Relaxed point defects in Cu2P7 (C2/m)

Each is one defect in a periodic cell, named by the atoms that it adds and removes. Nearby atoms may have rearranged, and its site needn't be the most stable one. Unless it was free, the lattice is the bulk crystal's, which may come from another functional.

Si in place of one P atom (Cu24P83Si, charge +1), relaxed in r2SCAN:
108
Lattice="-6.3229 10.8644 -0.0012 -6.3229 -10.8644 -0.0012 -4.4103 0 13.9659" pbc="T T T"
P -5.23 -5.488 0.221
P -5.248 1.698 0.245
P -5.244 5.515 0.235
P -5.335 -8.959 0.3
P -11.556 -1.948 0.26
P -5.254 -1.693 0.259
Cu -8.444 -3.612 0.444
Cu -2.137 -0.018 0.437
P -8.482 -7.24 0.531
Cu -8.462 3.626 0.498
P -8.49 0.04 0.627
P -8.473 7.254 0.602
Si -5.828 -8.13 2.392
P -5.578 -5.831 2.352
P -11.865 -2.55 2.363
P -5.539 -1.127 2.369
P -5.526 1.157 2.359
P -5.491 6.022 2.356
Cu -8.329 -7.336 2.824
P -8.497 -3.605 2.842
P -2.192 -0.02 2.835
Cu -8.811 0.029 2.884
P -8.682 3.563 2.874
Cu -8.699 7.245 2.868
P -9.787 -5.36 3.094
P -9.912 -1.94 3.128
P -3.573 -1.707 3.131
P -3.531 1.695 3.101
P -9.9 5.364 3.147
P -10.124 1.911 3.193
P -7.446 -7.264 5.037
Cu -7.44 -3.607 4.972
Cu -13.763 -0.011 4.961
P -7.539 0.007 4.951
Cu -7.492 3.611 4.958
P -7.517 7.233 4.961
P -10.485 -5.414 5.215
P -4.188 1.755 5.234
P -10.524 -1.88 5.273
P -4.193 -1.752 5.271
P -10.548 1.847 5.345
P -10.529 5.396 5.28
P -5.279 3.61 5.624
P -5.275 -3.611 5.705
P -11.611 -0.021 5.722
P -8.412 -9.046 5.892
P -8.392 -5.453 5.886
Cu -11.731 -3.658 5.929
P -8.418 -1.774 5.891
Cu -5.42 0.008 5.948
P -8.427 1.769 5.894
P -8.416 5.464 5.89
P -8.405 9.01 5.891
Cu -11.708 3.635 6.043
Cu -5.3 3.621 7.946
Cu -5.296 -3.632 8.021
Cu -11.622 -0.01 8.028
P -8.628 -9.033 8.07
P -8.623 -5.469 8.066
P -8.624 -1.775 8.068
P -8.626 1.773 8.067
P -8.627 5.464 8.064
P -8.621 9.023 8.069
P -11.755 -3.64 8.262
P -5.447 0.001 8.268
P -11.762 3.615 8.342
P -6.523 -5.389 8.721
P -6.513 -1.868 8.688
P -12.836 -1.775 8.699
P -12.847 1.748 8.718
P -6.516 1.867 8.667
P -6.514 5.37 8.674
P -9.533 -7.246 8.964
Cu -9.585 -3.62 8.986
P -9.513 0 9.008
Cu -3.278 -0.007 8.993
Cu -9.573 3.619 8.991
P -9.514 7.24 8.993
P -7.13 -1.916 10.824
P -13.48 -1.706 10.844
P -7.135 1.921 10.803
P -7.134 5.319 10.813
P -7.189 -5.32 10.854
P -13.505 1.689 10.853
Cu -8.377 -7.248 11.124
P -8.519 -3.591 11.101
P -14.86 -0.013 11.119
Cu -8.304 0.002 11.089
P -8.495 3.617 11.095
Cu -8.326 7.23 11.083
P -11.489 -6.105 11.593
P -5.171 -2.51 11.597
P -11.52 -1.128 11.623
P -11.523 1.151 11.614
P -5.168 2.479 11.57
P -11.524 6.074 11.616
P -8.618 -0.003 13.343
P -8.6 7.221 13.347
P -8.623 -7.269 13.422
Cu -8.623 -3.59 13.483
Cu -14.973 0.002 13.522
Cu -8.643 3.607 13.476
P -5.531 1.893 13.647
P -11.809 -5.511 13.687
P -5.493 -1.926 13.697
P -11.847 -1.672 13.735
P -11.835 1.723 13.719
P -11.839 5.535 13.732

Si in place of one P atom (Cu24P83Si, atomic moments summing to 0.6 μB), relaxed in r2SCAN:
108
Lattice="-6.3229 10.8644 -0.0012 -6.3229 -10.8644 -0.0012 -4.4103 0 13.9659" pbc="T T T"
P -5.235 -5.511 0.24
P -5.245 1.699 0.246
P -5.244 5.521 0.244
P -5.311 -8.962 0.293
P -11.554 -1.941 0.258
P -5.247 -1.699 0.258
Cu -8.441 -3.619 0.442
Cu -2.123 -0.009 0.441
P -8.472 -7.243 0.541
Cu -8.464 3.624 0.484
P -8.477 0.022 0.622
P -8.464 7.251 0.606
Si -5.789 -8.227 2.414
P -5.591 -5.908 2.362
P -11.866 -2.528 2.364
P -5.543 -1.13 2.366
P -5.529 1.152 2.361
P -5.509 6.051 2.361
Cu -8.447 -7.312 2.834
P -8.511 -3.615 2.841
P -2.198 -0.017 2.839
Cu -8.784 0.018 2.882
P -8.642 3.572 2.871
Cu -8.719 7.236 2.869
P -9.825 -5.355 3.099
P -9.904 -1.937 3.127
P -3.576 -1.706 3.129
P -3.539 1.697 3.106
P -9.912 5.341 3.134
P -10.059 1.902 3.17
P -7.474 -7.246 5.018
Cu -7.448 -3.611 4.971
Cu -13.77 -0.001 4.967
P -7.53 0.001 4.957
Cu -7.479 3.614 4.959
P -7.526 7.238 4.96
P -10.498 -5.398 5.229
P -4.19 1.754 5.242
P -10.524 -1.873 5.27
P -4.196 -1.76 5.269
P -10.534 1.852 5.315
P -10.531 5.386 5.271
P -5.274 3.614 5.635
P -5.279 -3.618 5.699
P -11.605 -0.014 5.709
P -8.413 -9.029 5.894
P -8.404 -5.455 5.897
Cu -11.741 -3.646 5.931
P -8.416 -1.775 5.892
P -8.421 1.768 5.892
P -8.419 5.462 5.885
P -8.41 9.016 5.892
Cu -5.416 0.002 5.953
Cu -11.719 3.625 6.021
Cu -5.295 -3.629 8.017
Cu -11.618 -0.007 8.02
Cu -5.293 3.623 7.956
P -8.627 -9.027 8.071
P -8.627 -5.464 8.073
P -8.625 -1.777 8.07
P -8.624 1.774 8.063
P -8.626 5.465 8.06
P -8.624 9.024 8.069
P -11.761 -3.632 8.261
P -5.446 0.001 8.274
P -11.765 3.618 8.326
P -6.523 -5.384 8.717
P -6.515 -1.867 8.691
P -12.838 -1.766 8.697
P -12.845 1.749 8.711
P -6.517 1.869 8.672
P -6.515 5.372 8.674
P -9.526 -7.244 8.979
Cu -9.588 -3.619 8.99
P -9.511 0 9.004
Cu -3.274 -0.003 8.992
Cu -9.575 3.62 8.988
P -9.513 7.24 8.992
P -7.132 -1.92 10.83
P -13.477 -1.703 10.839
P -13.492 1.693 10.847
P -7.141 1.926 10.808
P -7.135 5.319 10.814
P -7.174 -5.317 10.852
Cu -8.354 -7.244 11.117
P -8.515 -3.599 11.112
P -14.849 -0.009 11.118
Cu -8.302 0.003 11.092
P -8.5 3.623 11.099
Cu -8.32 7.233 11.084
P -11.486 -6.104 11.582
P -5.169 -2.505 11.6
P -11.512 -1.13 11.613
P -11.516 1.145 11.611
P -5.172 2.485 11.567
P -11.515 6.082 11.613
P -8.61 -0.004 13.349
P -8.601 7.224 13.349
P -8.63 -7.266 13.399
Cu -8.619 -3.606 13.501
Cu -14.965 -0.001 13.517
Cu -8.635 3.613 13.483
P -11.811 -5.525 13.682
P -5.491 -1.924 13.702
P -11.837 -1.684 13.723
P -11.835 1.715 13.716
P -5.513 1.903 13.652
P -11.836 5.535 13.726

Si in place of one P atom (Cu64P223Si, charge -1), relaxed in r2SCAN:
288
Lattice="-8.2355 0 -13.9682 -12.6458 14.4859 -0.0023 12.6458 14.4859 0.0023" pbc="T T T"
P -7.15 1.922 -13.708
P -7.143 5.321 -13.714
P -13.469 8.941 -13.716
P -0.822 8.94 -13.714
P -7.15 9.165 -13.712
P -7.145 12.564 -13.715
P -13.47 12.788 -13.714
P -0.827 12.785 -13.71
P -13.467 16.185 -13.716
P -0.824 16.182 -13.72
P -7.145 16.409 -13.71
P -7.146 19.806 -13.713
P -13.471 20.028 -13.712
P -0.828 20.031 -13.709
P -7.147 23.65 -13.711
P -7.146 27.048 -13.713
Cu -10.346 7.243 -13.504
Cu -16.67 10.866 -13.505
Cu -4.026 10.864 -13.504
Cu -10.346 14.486 -13.507
Cu 2.295 14.486 -13.509
Cu -16.67 18.107 -13.504
Cu -4.023 18.108 -13.501
Cu -10.347 21.73 -13.504
P -10.373 3.626 -13.364
P -4.049 7.246 -13.357
P -10.372 10.869 -13.359
P -16.694 14.49 -13.358
P -4.047 14.485 -13.352
P -10.369 18.107 -13.357
P -4.05 21.733 -13.358
P -10.371 25.354 -13.358
P -7.469 2.488 -11.601
P -7.463 4.765 -11.605
P -13.785 8.384 -11.606
P -1.137 8.383 -11.604
P -7.464 9.725 -11.603
P -7.465 12.001 -11.608
P -1.141 13.35 -11.604
P -13.786 13.35 -11.606
P -13.785 15.626 -11.608
P -1.135 15.627 -11.616
P -7.462 16.972 -11.603
P -7.461 19.248 -11.604
P -13.785 20.593 -11.604
P -1.141 20.595 -11.601
P -7.463 24.215 -11.604
P -7.463 26.491 -11.604
P -4.135 3.618 -11.114
P -10.454 7.243 -11.117
Cu -4.321 7.244 -11.099
Cu -10.644 10.866 -11.101
P -4.134 10.867 -11.115
Cu 2.002 10.868 -11.097
Cu -16.969 14.488 -11.1
P -10.454 14.487 -11.118
Cu -4.322 14.487 -11.096
P 2.193 14.484 -11.127
Cu -10.643 18.108 -11.1
P -4.13 18.108 -11.112
Cu 2.005 18.114 -11.106
P -10.453 21.73 -11.117
Cu -4.32 21.731 -11.099
P -4.133 25.352 -11.115
P 0.829 16.183 -10.857
P -5.501 1.925 -10.83
P -5.493 5.318 -10.835
P -11.814 8.939 -10.84
P 0.832 8.941 -10.835
P -5.494 9.17 -10.835
P -5.498 12.562 -10.838
P -11.817 12.791 -10.836
P 0.83 12.794 -10.837
P -11.816 16.183 -10.838
P -5.493 16.413 -10.833
P -5.491 19.804 -10.837
P -11.815 20.035 -10.836
P 0.827 20.034 -10.834
P -5.494 23.656 -10.835
P -5.495 27.049 -10.834
Cu -3.055 3.622 -9.001
Cu -9.378 7.243 -8.999
P -3.125 7.245 -8.994
P -9.449 10.866 -8.997
Cu -3.054 10.868 -8.999
P 3.196 10.874 -8.989
P -15.772 14.49 -8.997
Cu -9.376 14.488 -9.003
P -3.124 14.485 -8.995
Cu 3.265 14.49 -9.007
P -9.448 18.109 -8.996
Cu -3.05 18.108 -8.998
P 3.187 18.103 -9.018
Cu -9.376 21.732 -9.002
P -3.124 21.729 -8.994
Cu -3.054 25.352 -9
P -6.131 1.865 -8.689
P -6.125 5.376 -8.696
P -12.445 8.997 -8.701
P 0.201 9.003 -8.697
P -6.122 9.106 -8.696
P -6.126 12.62 -8.7
P -12.446 12.73 -8.697
P 0.203 12.735 -8.696
P -12.447 16.242 -8.699
P 0.217 16.24 -8.725
P -6.12 16.353 -8.694
P -6.121 19.865 -8.698
P -12.445 19.974 -8.697
P 0.207 19.966 -8.693
P -6.123 23.598 -8.696
P -6.125 27.114 -8.694
P -7.202 7.242 -8.287
P -13.523 10.863 -8.29
P -0.875 10.869 -8.29
P -7.2 14.488 -8.288
P 5.436 14.487 -8.271
P -13.524 18.108 -8.291
P -0.871 18.098 -8.294
P -7.2 21.73 -8.288
P -4.021 1.781 -8.069
P -4.015 5.465 -8.074
P -4.013 9.025 -8.072
P -10.338 9.086 -8.074
P 2.31 9.09 -8.073
P -10.337 12.646 -8.074
P -4.021 12.709 -8.072
P 2.307 12.655 -8.061
P -10.338 16.329 -8.074
P -4.011 16.264 -8.071
P 2.299 16.331 -8.075
P -10.337 19.889 -8.073
P -4.015 19.95 -8.071
P 2.317 19.88 -8.07
P -4.015 23.509 -8.072
P -4.015 27.196 -8.073
Cu -7.354 3.624 -7.996
Cu -1.021 7.246 -7.993
Cu -7.346 10.863 -7.997
Cu -13.669 14.486 -7.997
Cu -1.019 14.49 -8.001
Cu -7.344 18.109 -7.994
Cu -1.02 21.727 -7.995
Cu -7.345 25.353 -7.995
Cu -0.886 3.62 -5.973
Cu -7.213 7.24 -5.972
Cu -0.888 10.864 -5.973
Cu -7.208 14.485 -5.972
Cu -0.896 18.109 -5.974
Cu -7.211 21.73 -5.973
Cu -0.885 25.348 -5.971
P -4.217 1.777 -5.889
P -4.214 5.46 -5.895
P -4.216 9.017 -5.893
P -10.545 9.088 -5.896
P 2.108 9.074 -5.896
P -10.539 12.647 -5.895
P 2.092 12.642 -5.879
P -4.232 12.7 -5.894
Cu 5.451 14.482 -5.949
P -10.54 16.327 -5.896
P -4.207 16.264 -5.892
Si 2.037 16.293 -5.86
P -10.54 19.885 -5.894
P 2.096 19.891 -5.885
P -4.222 19.953 -5.892
P -4.219 23.511 -5.894
P -4.211 27.192 -5.894
P -1.031 7.244 -5.678
P -7.357 10.859 -5.681
P 5.287 10.871 -5.677
P -13.676 14.485 -5.681
P -1.021 14.467 -5.683
P -7.352 18.107 -5.679
P 5.299 18.098 -5.667
P -1.032 21.726 -5.68
P -2.108 1.865 -5.27
P -2.107 5.378 -5.272
P -8.437 8.997 -5.273
P 4.214 9 -5.271
P -2.109 9.11 -5.269
P -2.124 12.618 -5.277
P -8.43 12.729 -5.271
P 4.207 12.736 -5.264
P -8.431 16.242 -5.273
P 4.209 16.238 -5.273
P -2.096 16.341 -5.275
P -2.115 19.861 -5.275
P -8.431 19.973 -5.27
P 4.211 19.963 -5.275
P -2.11 23.591 -5.269
P -2.104 27.103 -5.272
Cu -5.174 3.624 -4.962
P -5.109 7.239 -4.973
Cu 1.144 7.239 -4.963
P -11.428 10.869 -4.975
Cu -5.183 10.858 -4.965
P 1.217 10.853 -4.975
Cu -11.5 14.487 -4.965
P -5.106 14.487 -4.971
P 7.547 14.48 -4.964
P -11.429 18.106 -4.974
Cu -5.176 18.106 -4.962
P -5.11 21.733 -4.972
Cu 1.144 21.737 -4.967
Cu -5.18 25.352 -4.966
Cu 1.113 14.433 -4.933
P 1.194 18.148 -4.938
P -2.735 1.926 -3.13
P -2.735 5.318 -3.132
P -9.063 8.935 -3.134
P 3.585 8.94 -3.132
P -2.741 9.167 -3.13
P -2.74 12.557 -3.137
P -9.061 12.789 -3.132
P 3.583 12.794 -3.123
P -9.059 16.182 -3.134
P 3.603 16.185 -3.142
P -2.726 16.411 -3.134
P -2.736 19.804 -3.133
P -9.062 20.033 -3.131
P 3.588 20.025 -3.134
P -2.74 23.655 -3.13
P -2.731 27.046 -3.133
P -4.096 3.623 -2.853
Cu -3.913 7.241 -2.869
P 2.222 7.244 -2.85
Cu -10.233 10.863 -2.87
P -4.103 10.863 -2.851
Cu 2.411 10.863 -2.869
P -10.422 14.486 -2.852
Cu -3.905 14.486 -2.871
Cu 8.74 14.484 -2.869
Cu -10.234 18.106 -2.869
P -4.092 18.105 -2.851
Cu 2.408 18.109 -2.863
Cu -3.911 21.728 -2.869
P 2.225 21.723 -2.853
P -4.098 25.353 -2.851
P 2.229 14.487 -2.847
P -0.766 2.485 -2.363
P -0.765 4.761 -2.365
P -7.092 8.382 -2.366
P 5.553 8.38 -2.363
P -0.772 9.723 -2.362
P -0.768 12 -2.369
P -7.093 13.347 -2.362
P 5.556 13.347 -2.357
P -7.09 15.623 -2.364
P -0.758 16.978 -2.366
P -0.765 19.256 -2.36
P -7.093 20.589 -2.362
P 5.551 20.592 -2.363
P -0.769 24.206 -2.361
P -0.764 26.482 -2.364
P 5.551 15.626 -2.35
P 2.14 3.618 -0.607
P -4.182 7.24 -0.609
P 2.139 10.862 -0.61
P -4.181 14.485 -0.612
P 8.461 14.481 -0.613
P 2.143 18.106 -0.608
P -4.182 21.726 -0.61
P 2.14 25.349 -0.608
Cu 2.116 7.244 -0.461
Cu -4.209 10.864 -0.462
Cu 8.439 10.864 -0.459
Cu -10.53 14.486 -0.462
Cu 2.118 14.486 -0.461
Cu -4.205 18.108 -0.462
Cu 8.436 18.109 -0.464
Cu 2.115 21.729 -0.464
P -1.087 1.924 -0.256
P -1.08 5.323 -0.258
P -7.407 8.945 -0.258
P 5.239 8.944 -0.255
P -1.088 9.166 -0.253
P -1.082 12.564 -0.261
P -7.409 12.789 -0.253
P 5.236 12.786 -0.251
P -7.406 16.186 -0.257
P -1.082 16.41 -0.259
P -1.086 19.808 -0.252
P -7.409 20.031 -0.253
P 5.236 20.033 -0.254
P -1.085 23.653 -0.251
P -1.083 27.051 -0.259
P 5.24 16.183 -0.249

Bi in place of one P atom (BiCu24P83), loosely relaxed in r2SCAN:
108
Lattice="-6.3229 10.8644 -0.0012 -6.3229 -10.8644 -0.0012 -4.4103 0 13.9659" pbc="T T T"
P -5.235 1.676 0.241
P -5.22 8.84 0.236
P -5.222 -5.524 0.251
P -5.231 -1.732 0.257
P -5.261 5.491 0.266
Bi -11.528 1.628 0.357
Cu -8.44 -3.64 0.458
Cu -2.179 -0.053 0.46
Cu -8.405 3.631 0.468
P -8.549 -7.177 0.611
P -8.406 -0.034 0.623
P -8.455 7.257 0.594
P -5.54 -5.961 2.393
P -11.887 -2.504 2.354
P -5.548 -1.145 2.36
P -5.549 1.132 2.353
P -5.561 6.082 2.367
P -5.679 -8.172 2.664
P -8.55 -3.608 2.847
P -2.217 0.005 2.842
Cu -8.728 -7.231 2.881
Cu -8.8 0.043 2.874
P -8.559 3.631 2.856
Cu -8.71 7.266 2.863
P -9.908 -5.308 3.139
P -9.924 -1.914 3.124
P -3.575 -1.69 3.129
P -3.579 1.703 3.124
P -9.874 5.364 3.14
P -9.97 1.983 3.196
P -7.545 -7.207 4.985
Cu -7.468 -3.606 4.969
Cu -13.778 0.018 4.971
P -7.542 0.013 4.955
Cu -7.471 3.631 4.973
P -7.524 7.259 4.966
P -10.541 -5.368 5.271
P -10.538 -1.852 5.271
P -4.205 -1.745 5.266
P -4.21 1.769 5.263
P -10.512 1.883 5.337
P -10.522 5.4 5.269
P -5.285 -3.606 5.672
P -11.603 0.014 5.694
P -5.291 3.63 5.675
P -8.422 -9.005 5.887
P -8.439 -5.436 5.909
P -8.425 -1.766 5.885
Cu -5.432 0.009 5.949
P -8.411 1.784 5.911
P -8.413 5.479 5.894
P -8.417 9.032 5.887
Cu -11.755 -3.615 5.954
Cu -11.76 3.648 5.969
Cu -5.289 -3.617 7.986
Cu -11.623 0.003 8.011
Cu -5.291 3.63 7.992
P -8.626 -9.016 8.063
P -8.63 -5.454 8.08
P -8.625 -1.772 8.063
P -8.62 1.781 8.073
P -8.622 5.468 8.066
P -8.62 9.023 8.061
P -11.75 -3.629 8.268
P -5.449 0.005 8.27
P -11.759 3.633 8.28
P -6.513 -5.369 8.68
P -6.513 -1.864 8.681
P -12.827 -1.774 8.678
P -12.838 1.767 8.687
P -6.518 1.873 8.681
P -6.514 5.379 8.691
P -9.518 -7.242 8.993
Cu -9.579 -3.613 8.996
P -9.515 0.001 8.994
Cu -3.272 -0.002 8.957
Cu -9.584 3.625 8.986
P -9.515 7.247 8.985
P -7.125 -5.307 10.814
P -7.13 -1.92 10.822
P -13.453 -1.723 10.812
P -13.465 1.695 10.823
P -7.172 1.928 10.799
P -7.143 5.311 10.828
Cu -8.305 -7.228 11.058
P -8.493 -3.616 11.111
P -14.816 -0.028 11.051
Cu -8.306 -0.003 11.084
P -8.524 3.627 11.098
Cu -8.319 7.226 11.081
P -11.506 -6.128 11.609
P -5.158 -2.477 11.585
P -11.49 -1.153 11.602
P -11.496 1.125 11.595
P -5.243 2.461 11.638
P -11.485 6.108 11.597
P -8.514 -7.133 13.322
Cu -14.689 -0.393 13.319
P -8.628 -0.044 13.337
P -8.59 7.155 13.352
Cu -8.606 -3.621 13.496
Cu -8.667 3.606 13.474
P -11.815 -5.542 13.712
P -5.482 -1.918 13.689
P -11.803 -1.735 13.711
P -11.813 1.697 13.701
P -5.77 1.931 13.687
P -11.821 5.552 13.707

Bi in place of one P atom (BiCu24P83, charge -2), loosely relaxed in r2SCAN:
108
Lattice="-6.3229 10.8644 -0.0012 -6.3229 -10.8644 -0.0012 -4.4103 0 13.9659" pbc="T T T"
P -5.247 1.693 0.238
P -5.242 -5.546 0.254
P -11.555 -1.916 0.252
P -5.237 -1.71 0.256
P -11.551 1.916 0.26
P -5.237 5.542 0.251
Cu -2.122 0.005 0.416
Cu -8.436 -3.612 0.452
Cu -8.423 3.619 0.459
P -8.478 -7.242 0.581
P -8.444 -0.003 0.618
P -8.461 7.257 0.594
P -5.558 1.133 2.331
P -5.537 -6.101 2.363
P -11.878 -2.484 2.36
P -5.562 -1.155 2.357
P -11.876 2.49 2.363
P -5.549 6.109 2.359
Cu -8.737 -7.216 2.811
P -8.537 -3.618 2.84
P -2.232 -0.031 2.757
P -8.527 3.601 2.847
Cu -8.726 -0.004 2.88
Cu -8.717 7.228 2.858
P -3.579 1.691 3.027
P -9.904 -5.311 3.127
P -9.9 -1.926 3.126
P -3.582 -1.709 3.107
P -9.904 1.916 3.128
P -9.88 5.31 3.129
Cu -13.718 -0.038 4.791
P -7.5 -7.192 4.852
Cu -7.458 -3.619 4.968
P -7.519 0.003 4.986
Cu -7.429 3.609 4.968
P -7.53 7.237 4.951
P -4.129 1.739 5.167
P -10.522 -5.393 5.267
P -10.518 -1.885 5.268
P -4.178 -1.758 5.259
P -10.534 1.858 5.269
P -10.507 5.376 5.266
P -8.305 -9.028 5.619
P -5.266 -3.632 5.668
P -11.6 -0.023 5.656
P -5.239 3.579 5.675
P -8.416 -5.469 5.897
P -8.411 -1.783 5.896
P -8.419 1.786 5.896
Cu -11.748 3.624 5.946
P -8.393 5.462 5.866
P -8.387 9.047 5.891
Cu -11.758 -3.636 5.952
Cu -5.391 0.014 5.959
Cu -5.313 -3.636 7.978
Cu -11.629 0.001 7.98
Cu -5.336 3.647 7.988
Bi -9.061 -9.147 8.111
P -8.677 -5.363 8.102
P -8.673 -1.767 8.069
P -8.641 1.793 8.074
P -8.658 5.445 8.054
P -8.7 9.011 8.124
P -11.808 -3.573 8.273
P -5.511 -0.054 8.298
P -11.79 3.637 8.281
P -6.548 -5.37 8.683
P -6.568 -1.906 8.675
P -12.893 -1.722 8.691
P -12.823 1.753 8.719
P -6.532 1.876 8.7
P -6.566 5.403 8.675
P -9.53 0.012 8.989
Cu -9.61 3.618 8.999
P -9.545 7.231 8.999
Cu -9.648 -3.547 9.053
P -9.671 -6.885 9.247
Cu -3.574 -0.428 9.455
P -7.144 -5.303 10.83
P -7.152 -1.919 10.827
P -13.473 -1.706 10.848
P -13.456 1.708 10.833
P -7.157 1.936 10.844
P -7.179 5.319 10.817
P -8.514 -3.605 11.138
Cu -8.316 0.002 11.086
P -8.532 3.624 11.115
Cu -8.342 7.235 11.09
Cu -8.272 -7.218 11.155
P -14.802 -0.011 11.198
P -11.528 -6.066 11.606
P -5.175 -2.471 11.583
P -11.491 -1.143 11.599
P -11.502 1.15 11.618
P -5.179 2.522 11.59
P -11.498 6.111 11.594
P -8.608 -0.009 13.344
P -8.584 -7.248 13.379
P -8.59 7.249 13.355
Cu -8.622 -3.626 13.518
Cu -14.922 -0.001 13.536
Cu -8.639 3.615 13.5
P -11.838 -5.531 13.716
P -5.5 -1.909 13.694
P -11.816 -1.703 13.702
P -11.821 1.698 13.707
P -5.497 1.929 13.694
P -11.823 5.549 13.704

Bi in place of one P atom (BiCu24P83, charge -1, atomic moments summing to 0.5 μB), loosely relaxed in r2SCAN:
108
Lattice="-6.3229 10.8644 -0.0012 -6.3229 -10.8644 -0.0012 -4.4103 0 13.9659" pbc="T T T"
P -5.238 1.694 0.237
P -5.236 -5.543 0.254
P -11.552 -1.915 0.253
P -5.23 -1.71 0.255
P -11.547 1.92 0.267
P -5.234 5.543 0.255
Cu -2.106 0.006 0.427
Cu -8.436 -3.615 0.454
Cu -8.422 3.622 0.456
P -8.463 -7.239 0.581
P -8.434 -0.004 0.624
P -8.452 7.256 0.589
P -5.557 1.13 2.33
P -5.538 -6.093 2.364
P -11.88 -2.479 2.36
P -5.558 -1.152 2.357
P -11.876 2.496 2.369
P -5.557 6.113 2.361
Cu -8.747 -7.216 2.81
P -8.54 -3.615 2.844
P -2.223 -0.02 2.782
P -8.526 3.611 2.847
Cu -8.728 0.002 2.882
Cu -8.719 7.238 2.856
P -3.583 1.694 3.034
P -9.91 -5.307 3.125
P -9.903 -1.922 3.127
P -3.579 -1.702 3.111
P -9.902 1.925 3.132
P -9.881 5.316 3.126
P -7.502 -7.175 4.855
Cu -13.733 -0.026 4.852
Cu -7.457 -3.606 4.968
P -7.521 0.007 4.982
Cu -7.435 3.618 4.969
P -7.527 7.248 4.958
P -4.145 1.752 5.166
P -10.521 -5.383 5.266
P -10.521 -1.871 5.268
P -4.185 -1.752 5.26
P -10.529 1.865 5.273
P -10.51 5.382 5.264
P -8.331 -8.999 5.642
P -5.268 -3.622 5.666
P -11.598 -0.012 5.675
P -5.245 3.594 5.669
P -8.413 -5.456 5.89
P -8.417 -1.774 5.898
P -8.416 1.789 5.898
Cu -11.75 3.629 5.945
P -8.399 5.467 5.875
P -8.4 9.043 5.895
Cu -11.754 -3.627 5.954
Cu -5.393 0.019 5.955
Cu -5.3 -3.639 7.978
Cu -11.603 -0.022 7.997
Cu -5.329 3.635 7.986
Bi -9.011 -9.169 8.133
P -8.655 -5.376 8.086
P -8.67 -1.772 8.07
P -8.631 1.788 8.074
P -8.651 5.442 8.056
P -8.671 8.995 8.109
P -11.795 -3.601 8.275
P -5.506 -0.065 8.292
P -11.78 3.624 8.278
P -6.533 -5.379 8.681
P -6.569 -1.917 8.674
P -12.87 -1.744 8.696
P -12.788 1.733 8.731
P -6.524 1.863 8.702
P -6.557 5.39 8.674
Cu -9.634 -3.567 9.044
P -9.512 0.006 8.999
Cu -9.603 3.616 9
P -9.535 7.218 8.998
P -9.657 -6.911 9.224
Cu -3.57 -0.445 9.455
P -7.129 -5.309 10.828
P -7.148 -1.928 10.824
P -13.44 1.703 10.838
P -7.147 1.933 10.843
P -7.162 5.315 10.819
P -13.455 -1.717 10.851
P -8.506 -3.617 11.131
Cu -8.302 -0.001 11.092
P -8.522 3.623 11.115
Cu -8.33 7.23 11.094
Cu -8.263 -7.223 11.15
P -14.788 -0.022 11.202
P -11.511 -6.069 11.605
P -5.166 -2.472 11.58
P -11.479 -1.145 11.603
P -11.489 1.141 11.623
P -5.169 2.517 11.592
P -11.484 6.111 11.59
P -8.597 -0.009 13.348
P -8.583 -7.244 13.377
P -8.591 7.247 13.358
Cu -8.616 -3.626 13.513
Cu -14.915 0.001 13.547
Cu -8.625 3.621 13.503
P -11.828 -5.529 13.711
P -5.491 -1.907 13.69
P -11.81 -1.705 13.707
P -11.812 1.698 13.711
P -5.485 1.929 13.695
P -11.815 5.549 13.699
